Relaxed structures: P63/mmc Ti2AlC(0001) on Pmc21 InGaN2(100) [wurtzite (11-20)]

4 cells of Ti2AlC(0001) on 1 of InGaN2(100), with [1-100] along [001]; the film is strained by +3.1% and −4.2% in the plane and +0.5% along its normal. The learned potential PET-MAD placed the film on the substrate, for up to three pairs of terminations. DFT then relaxed up to 6 Å on each side of the interface, with the rest of the substrate held and the rest of the film rigid, and the same atoms of each slab alone.

The interface (8 Al, 8 C, 14 Ga, 14 In, 28 N and 16 Ti atoms), relaxed in r2SCAN+rVV10:
88
Lattice="5.4497 0 0 0 5.8485 0 0 0 50.4" pbc="T T F"
N 1.891 2.066 7.446
N 4.616 3.784 7.442
Ga 0.09 2.215 7.769
Ga 2.816 3.635 7.768
In 2.705 0.974 9.081
In 5.43 4.876 9.079
N 4.872 1.088 9.186
N 2.149 4.763 9.186
N 1.956 2.067 10.808
N 4.682 3.783 10.806
Ga 0.01 2.002 10.859
Ga 2.736 3.847 10.858
In 2.726 1.012 12.493
N 4.896 1.078 12.493
In 0.001 4.837 12.493
N 2.172 4.771 12.493
Ga 0.007 1.987 14.164
N 1.951 2.085 14.164
N 4.676 3.763 14.164
Ga 2.732 3.862 14.164
In 2.726 1.012 15.835
N 4.896 1.078 15.835
In 0.001 4.837 15.835
N 2.172 4.771 15.835
Ga 0.007 1.987 17.505
N 1.951 2.085 17.505
N 4.676 3.763 17.505
Ga 2.732 3.862 17.505
In 2.726 1.012 19.176
N 4.896 1.078 19.176
In 0.001 4.837 19.176
N 2.172 4.771 19.176
Ga 0.007 1.987 20.846
N 1.951 2.085 20.846
N 4.676 3.763 20.846
Ga 2.732 3.862 20.846
In 2.726 1.012 22.517
N 4.896 1.078 22.517
In 0.001 4.837 22.517
N 2.172 4.771 22.517
Ga 0.007 1.987 24.187
N 1.951 2.085 24.187
N 4.676 3.763 24.187
Ga 2.732 3.862 24.187
N 4.867 1.072 25.844
N 2.145 4.783 25.808
In 2.689 1.029 25.9
In 5.425 4.831 25.88
Ga 0.007 2.039 27.431
Ga 2.669 3.93 27.537
N 1.906 2.131 27.603
N 4.612 3.732 27.573
In 2.632 0.678 29.141
In 5.424 4.951 29.189
N 5.215 2.183 30.465
N 2.495 3.655 30.497
Ti 1.458 2.255 31.44
Ti 4.424 0.771 31.528
Ti 4.17 3.543 31.471
Ti 1.695 5.034 31.591
C 0.697 0.709 32.766
C 3.427 2.151 32.788
C 0.701 3.64 32.8
C 3.423 5.098 32.783
Ti 2.49 0.726 33.876
Ti 5.215 5.08 33.875
Ti 5.234 2.178 33.95
Ti 2.512 3.612 33.959
Al 4.268 0.707 36.182
Al 1.543 2.169 36.182
Al 4.268 3.631 36.182
Al 1.543 5.093 36.182
Ti 2.476 0.704 38.439
Ti 5.201 2.167 38.439
Ti 2.476 3.629 38.439
Ti 5.201 5.091 38.439
C 0.667 0.703 39.591
C 3.392 2.165 39.591
C 0.667 3.627 39.591
C 3.392 5.089 39.591
Ti 4.306 0.704 40.754
Ti 1.582 2.166 40.754
Ti 4.306 3.628 40.754
Ti 1.582 5.091 40.754
Al 2.539 0.702 42.996
Al 5.263 2.164 42.996
Al 2.539 3.626 42.996
Al 5.263 5.088 42.996

The strained slab of P63/mmc Ti2AlC(0001) alone (8 Al, 8 C and 16 Ti atoms), relaxed in r2SCAN+rVV10:
32
Lattice="5.4497 0 0 0 5.8485 0 0 0 25.6" pbc="T T F"
Ti 4.341 0.695 7.108
Ti 1.617 2.158 7.108
Ti 4.341 3.62 7.108
Ti 1.617 5.082 7.108
C 0.698 0.695 8.237
C 3.423 2.158 8.237
C 0.698 3.62 8.237
C 3.423 5.082 8.237
Ti 2.51 0.695 9.413
Ti 5.235 2.158 9.413
Ti 2.51 3.62 9.413
Ti 5.235 5.082 9.413
Al 4.274 0.697 11.68
Al 1.549 2.159 11.68
Al 4.274 3.621 11.68
Al 1.549 5.083 11.68
Ti 2.482 0.695 13.937
Ti 5.207 2.157 13.937
Ti 2.482 3.619 13.937
Ti 5.207 5.081 13.937
C 0.672 0.693 15.089
C 3.397 2.155 15.089
C 0.672 3.617 15.089
C 3.397 5.079 15.089
Ti 4.312 0.694 16.252
Ti 1.587 2.157 16.252
Ti 4.312 3.619 16.252
Ti 1.587 5.081 16.252
Al 2.544 0.692 18.494
Al 5.269 2.154 18.494
Al 2.544 3.616 18.494
Al 5.269 5.078 18.494

The interface (8 Al, 8 C, 14 Ga, 14 In, 28 N and 16 Ti atoms), relaxed in r2SCAN+rVV10:
88
Lattice="5.4497 0 0 0 5.8485 0 0 0 48" pbc="T T F"
N 4.89 1.085 6.536
N 2.165 4.765 6.537
In 2.839 0.889 6.645
In 0.112 4.96 6.642
N 1.946 2.096 8.146
N 4.671 3.754 8.144
Ga 0.002 1.978 8.154
Ga 2.727 3.872 8.154
In 2.729 1.014 9.853
N 4.904 1.08 9.853
In 0.004 4.834 9.853
N 2.178 4.769 9.854
Ga 0.007 1.987 11.513
N 1.951 2.085 11.513
N 4.676 3.763 11.513
Ga 2.732 3.862 11.513
In 2.726 1.012 13.184
N 4.896 1.078 13.184
In 0.001 4.837 13.184
N 2.172 4.771 13.184
Ga 0.007 1.987 14.854
N 1.951 2.085 14.854
N 4.676 3.763 14.854
Ga 2.732 3.862 14.854
In 2.726 1.012 16.525
N 4.896 1.078 16.525
In 0.001 4.837 16.525
N 2.172 4.771 16.525
Ga 0.007 1.987 18.196
N 1.951 2.085 18.196
N 4.676 3.763 18.196
Ga 2.732 3.862 18.196
In 2.726 1.012 19.866
N 4.896 1.078 19.866
In 0.001 4.837 19.866
N 2.172 4.771 19.866
Ga 0.007 1.987 21.537
N 1.951 2.085 21.537
N 4.676 3.763 21.537
Ga 2.732 3.862 21.537
In 2.726 1.012 23.207
N 4.896 1.078 23.207
In 0.001 4.837 23.207
N 2.172 4.771 23.207
Ga 0.018 1.992 24.828
Ga 2.742 3.857 24.828
N 1.964 2.08 24.928
N 4.689 3.77 24.928
N 4.867 1.036 26.411
N 2.142 4.814 26.41
In 2.696 1.067 26.673
In 5.421 4.784 26.673
Ga 5.38 1.759 28.1
Ga 2.655 4.092 28.1
N 1.973 2.151 28.517
N 4.698 3.701 28.517
Ti 1.261 0.77 30.095
Ti 3.795 2.224 30.071
Ti 1.07 3.629 30.071
Ti 3.985 5.083 30.095
C 3.003 0.723 31.23
C 0.247 2.184 31.238
C 2.972 3.669 31.238
C 0.278 5.131 31.23
Ti 4.793 0.74 32.383
Ti 2.069 2.203 32.395
Ti 4.794 3.651 32.395
Ti 2.068 5.113 32.383
Al 1.105 0.734 34.65
Al 3.829 2.196 34.65
Al 1.105 3.658 34.65
Al 3.829 5.12 34.65
Ti 4.763 0.732 36.907
Ti 2.038 2.194 36.907
Ti 4.763 3.656 36.907
Ti 2.038 5.118 36.907
C 2.953 0.73 38.059
C 0.228 2.192 38.059
C 2.953 3.654 38.059
C 0.228 5.117 38.059
Ti 1.143 0.732 39.222
Ti 3.868 2.194 39.222
Ti 1.143 3.656 39.222
Ti 3.868 5.118 39.222
Al 4.825 0.73 41.464
Al 2.1 2.192 41.464
Al 4.825 3.654 41.464
Al 2.1 5.116 41.464
